Relaxed structures: In0.6875Al0.3125As/In0.5Al0.1875Ga0.3125As on In0.6875Al0.3125As(001)

Each layer is strained to the substrate's lattice, and an alloy is one quasirandom cell.

Bulk In0.5Al0.1875Ga0.3125As, strained in its (001) plane (3 Al, 16 As, 5 Ga and 8 In atoms), relaxed in r2SCAN+rVV10:
32
Lattice="8.4216 0 0 0 8.4216 0 0 0 11.5531" pbc="T T T"
Ga 4.247 4.245 0.665
In 8.383 4.249 0.664
In 4.249 8.382 0.673
In 8.38 8.382 0.669
As 2.212 4.212 2.047
As 2.102 0.002 2.164
As 6.206 4.322 2.167
As 6.316 8.313 2.286
In 2.147 2.145 3.661
In 6.28 2.142 3.664
In 2.144 6.279 3.66
Al 6.282 6.281 3.665
As 8.318 6.205 5.052
As 0.003 2.21 5.163
As 4.32 6.316 5.166
As 4.213 2.102 5.275
Ga 8.388 4.241 6.538
Ga 4.241 4.24 6.553
Ga 4.245 8.39 6.57
In 8.388 8.387 6.551
As 2.103 4.319 7.842
As 6.316 4.216 7.947
As 2.21 8.317 7.949
As 6.21 0.004 8.056
In 2.138 2.142 9.335
Ga 6.278 2.145 9.346
Al 2.14 6.282 9.327
Al 6.286 6.288 9.338
As 0.002 6.316 10.597
As 8.312 2.103 10.718
As 4.214 6.206 10.712
As 4.316 2.207 10.83

A superlattice of the two layers (10 Al, 48 As, 6 Ga and 32 In atoms), relaxed in r2SCAN:
96
Lattice="8.4216 0 0 0 8.4216 0 0 0 35.1658" pbc="T T T"
In 4.222 4.228 0.752
In 8.411 4.229 0.755
Al 4.223 8.406 0.778
In 8.411 8.401 0.771
As 6.206 0.01 2.225
As 2.216 8.403 2.207
As 2.107 4.225 2.265
As 6.316 4.196 2.281
In 2.145 2.098 3.776
In 6.279 2.098 3.814
In 2.149 6.32 3.805
In 6.281 6.32 3.766
As 0.01 2.097 5.29
As 8.406 6.325 5.259
As 4.203 2.207 5.407
As 4.236 6.213 5.379
Al 4.229 4.227 6.821
In 8.399 4.228 6.816
In 4.233 8.407 6.807
In 8.397 8.406 6.81
As 2.213 4.315 8.229
As 6.204 4.211 8.319
As 2.105 8.32 8.293
As 6.314 0.002 8.383
In 2.143 2.114 9.669
Al 6.283 2.108 9.673
Al 2.139 6.313 9.668
Al 6.285 6.315 9.671
As 0.003 6.303 10.931
As 8.322 2.118 11.019
As 4.211 6.414 11.045
As 4.316 2.009 11.135
In 4.228 4.232 12.525
In 8.406 4.234 12.527
Al 4.227 8.403 12.525
In 8.407 8.4 12.523
As 2.217 0.01 13.949
As 2.107 4.2 14.031
As 6.205 8.401 13.977
As 6.316 4.228 14.063
In 6.28 2.089 15.538
In 2.146 6.33 15.524
In 2.147 2.09 15.566
In 6.279 6.332 15.571
As 8.408 2.077 17.043
As 0.013 6.345 17.021
As 4.2 6.236 17.14
As 4.231 2.187 17.162
In 8.403 4.224 18.539
Ga 4.226 4.227 18.551
In 4.225 8.409 18.607
In 8.4 8.408 18.6
As 2.209 4.209 19.944
As 6.208 4.302 20.02
As 2.099 0.007 20.1
As 6.315 8.328 20.174
In 6.279 2.149 21.543
In 2.143 6.272 21.548
Al 6.28 6.273 21.511
In 2.147 2.156 21.557
As 8.306 6.199 22.903
As 8.42 2.21 23.032
As 4.328 6.312 23.019
As 4.217 2.104 23.144
Ga 4.245 4.242 24.4
Ga 8.383 4.243 24.382
Ga 4.248 8.386 24.416
In 8.383 8.381 24.394
As 2.101 4.32 25.663
As 6.316 4.218 25.774
As 2.208 8.314 25.783
As 6.211 0.003 25.894
In 2.136 2.149 27.149
Al 2.138 6.274 27.139
Ga 6.28 2.155 27.159
Al 6.288 6.28 27.15
As 0.001 6.297 28.391
As 8.31 2.12 28.521
As 4.215 6.187 28.501
As 4.318 2.22 28.628
Ga 4.251 4.248 30.025
In 8.38 4.253 30.034
In 4.252 8.376 29.967
In 8.373 8.377 29.972
As 2.215 4.216 31.403
As 2.104 8.42 31.423
As 6.203 4.331 31.539
As 6.311 8.301 31.564
In 2.15 2.102 32.944
In 6.279 2.102 32.956
In 2.145 6.322 32.958
Al 6.277 6.324 32.998
As 8.331 6.309 34.348
As 0.009 2.109 34.423
As 4.208 1.998 34.544
As 4.302 6.425 34.471
